Relaxed structures: P63mc GaN(10-10) on R-3m B(01-12)

3 cells of GaN(10-10) on 2 of B(01-12), with [0001] along [01-1-1]; the film is strained by +2.6% and −2.8% in the plane and −0.1% along its normal. The learned potential PET-MAD placed the film on the substrate, for up to three pairs of terminations. DFT then relaxed up to 6 Å on each side of the interface, with the rest of the substrate held and the rest of the film rigid, and the same atoms of each slab alone.

The strained slab of P63mc GaN(10-10) alone (42 Ga and 42 N atoms), relaxed in r2SCAN+rVV10:
84
Lattice="0 5.0373 0 -9.792 0 0 0 0 30.72" pbc="T T F"
N -8.653 1.171 6.694
N -5.389 1.171 6.694
N -2.125 1.171 6.694
Ga -8.653 4.412 6.923
Ga -5.389 4.412 6.923
Ga -2.125 4.412 6.923
Ga -7.021 1.731 7.477
Ga -3.757 1.731 7.477
Ga -0.493 1.731 7.477
N -7.021 3.66 7.55
N -3.757 3.66 7.55
N -0.493 3.66 7.55
N -7.021 1.171 9.417
N -3.757 1.171 9.417
N -0.493 1.171 9.417
Ga -7.021 4.286 9.45
Ga -3.757 4.286 9.45
Ga -0.493 4.286 9.45
Ga -8.653 1.739 10.297
Ga -5.389 1.739 10.297
Ga -2.125 1.739 10.297
N -8.653 3.679 10.301
N -5.389 3.679 10.301
N -2.125 3.679 10.301
N -8.654 1.168 12.163
N -5.39 1.168 12.163
N -2.126 1.168 12.163
Ga -8.654 4.271 12.154
Ga -5.39 4.271 12.154
Ga -2.126 4.271 12.154
Ga -7.022 1.753 13.062
Ga -3.758 1.753 13.062
Ga -0.494 1.753 13.062
N -7.021 3.688 13.053
N -3.757 3.688 13.053
N -0.493 3.688 13.053
N -7.022 1.168 14.916
N -3.758 1.168 14.916
N -0.494 1.168 14.916
Ga -7.022 4.271 14.908
Ga -3.758 4.271 14.908
Ga -0.494 4.271 14.908
Ga -8.654 1.753 15.815
Ga -5.39 1.753 15.815
Ga -2.126 1.753 15.815
N -8.653 3.688 15.806
N -5.389 3.688 15.806
N -2.126 3.688 15.806
N -8.654 1.168 17.67
N -5.39 1.168 17.67
N -2.126 1.168 17.67
Ga -8.654 4.271 17.661
Ga -5.39 4.271 17.661
Ga -2.126 4.271 17.661
Ga -7.022 1.753 18.569
Ga -3.758 1.753 18.569
Ga -0.494 1.753 18.569
N -7.021 3.688 18.56
N -3.757 3.688 18.56
N -0.493 3.688 18.56
N -7.023 1.163 20.422
N -3.759 1.163 20.422
N -0.495 1.163 20.422
Ga -7.021 4.26 20.423
Ga -3.757 4.26 20.423
Ga -0.493 4.26 20.423
Ga -8.655 1.771 21.269
Ga -5.391 1.771 21.269
Ga -2.127 1.771 21.269
N -8.653 3.697 21.311
N -5.389 3.697 21.311
N -2.125 3.697 21.311
N -8.654 1.15 23.174
N -5.39 1.15 23.174
N -2.126 1.15 23.174
Ga -8.652 4.26 23.242
Ga -5.388 4.26 23.242
Ga -2.124 4.26 23.242
Ga -7.023 1.908 23.786
Ga -3.759 1.908 23.786
Ga -0.495 1.908 23.786
N -7.021 3.702 24.037
N -3.757 3.702 24.037
N -0.493 3.702 24.037
